Relaxed structures: GaAs0.0625P0.9375/GaAs0.4375P0.5625 on GaAs0.5625P0.4375(001)

Each layer is strained to the substrate's lattice, and an alloy is one quasirandom cell.

Bulk GaAs0.0625P0.9375, strained in its (001) plane (GaAs0.0625P0.9375), relaxed in r2SCAN+rVV10:
{"group": "P-4m2", "cell": {"a": 7.859, "c": 10.703}, "sites": [["As", "1a", 0, 0, 0], ["Ga", "4j", 0, 0.2499, 0.6249], ["Ga", "4j", 0, 0.2554, 0.1282], ["Ga", "4k", 0.2504, 0.5, 0.875], ["Ga", "4k", 0.2509, 0.5, 0.3761], ["P", "1b", 0.5, 0.5, 0], ["P", "1c", 0.5, 0.5, 0.5], ["P", "1d", 0, 0, 0.5], ["P", "2g", 0, 0.5, 0.5001], ["P", "2g", 0, 0.5, 0.9998], ["P", "8l", 0.2508, 0.2509, 0.2511]]}

A superlattice of the two layers (11 As, 48 Ga and 37 P atoms), relaxed in r2SCAN:
96
Lattice="7.8588 0 0 0 7.8588 0 0 0 32.5569" pbc="T T T"
Ga 7.814 7.82 0.641
Ga 3.972 7.856 0.611
Ga 3.943 3.933 0.666
Ga 7.847 3.966 0.696
P 1.972 3.937 2.008
P 5.888 3.936 2.027
As 1.971 7.853 2.001
P 5.886 7.852 2.006
Ga 5.893 1.963 3.35
Ga 1.965 2.006 3.375
Ga 1.974 5.854 3.388
Ga 5.885 5.896 3.361
P 3.934 1.97 4.698
P 7.854 1.97 4.696
P 3.935 5.889 4.714
P 7.853 5.889 4.698
Ga 0.001 0.001 6.029
Ga 3.928 0.003 6.034
Ga 3.935 3.926 6.041
Ga 7.853 3.929 6.035
P 1.963 0.001 7.37
P 5.895 0.001 7.368
P 1.963 3.928 7.37
P 5.895 3.928 7.368
Ga 1.964 1.964 8.708
Ga 5.895 1.972 8.699
Ga 1.964 5.895 8.707
Ga 5.894 5.887 8.697
P 3.936 1.97 10.039
P 7.853 1.97 10.037
P 3.935 5.889 10.038
P 7.853 5.888 10.038
Ga 3.972 0 11.36
Ga 7.816 0.001 11.357
Ga 0.001 3.928 11.385
Ga 3.929 3.929 11.388
As 1.963 0.001 12.738
P 5.896 0.002 12.737
P 1.963 3.927 12.733
P 5.896 3.928 12.716
Ga 1.965 2.008 14.119
Ga 5.894 1.98 14.071
Ga 1.958 5.849 14.109
Ga 5.902 5.88 14.06
P 3.943 1.982 15.43
P 7.845 1.983 15.432
P 3.944 5.876 15.408
P 7.845 5.876 15.431
Ga 7.819 0.001 16.741
Ga 3.97 7.846 16.723
Ga 3.939 3.942 16.779
Ga 7.849 3.929 16.796
P 1.972 3.938 18.127
P 5.887 3.936 18.125
As 1.972 7.852 18.121
P 5.887 7.851 18.103
Ga 5.857 1.962 19.432
Ga 2.009 2.007 19.492
Ga 1.966 5.853 19.525
Ga 5.891 5.895 19.464
P 3.955 1.97 20.833
P 3.951 5.889 20.832
P 7.835 5.888 20.834
As 7.84 1.968 20.852
Ga 3.982 3.932 22.174
Ga 7.805 3.983 22.227
Ga 7.813 7.803 22.22
Ga 3.974 7.856 22.168
As 1.98 3.945 23.58
P 5.877 3.945 23.58
As 1.98 7.842 23.58
P 5.877 7.843 23.58
Ga 5.889 1.971 24.896
Ga 5.845 5.887 24.945
Ga 1.965 1.963 24.983
Ga 2.019 5.895 25.031
As 3.953 1.971 26.372
As 7.832 1.972 26.371
P 3.956 5.888 26.37
As 7.837 5.888 26.369
Ga 3.983 7.808 27.738
Ga 7.851 3.933 27.819
Ga 3.94 3.981 27.77
Ga 7.802 7.857 27.788
P 1.982 3.948 29.131
P 5.878 3.945 29.131
As 1.98 7.844 29.132
P 5.876 7.842 29.152
Ga 5.839 1.978 30.447
Ga 2.024 2.011 30.488
Ga 1.966 5.852 30.544
Ga 5.891 5.879 30.502
As 7.846 1.982 31.835
P 3.946 1.983 31.858
P 3.943 5.877 31.859
P 7.844 5.875 31.858
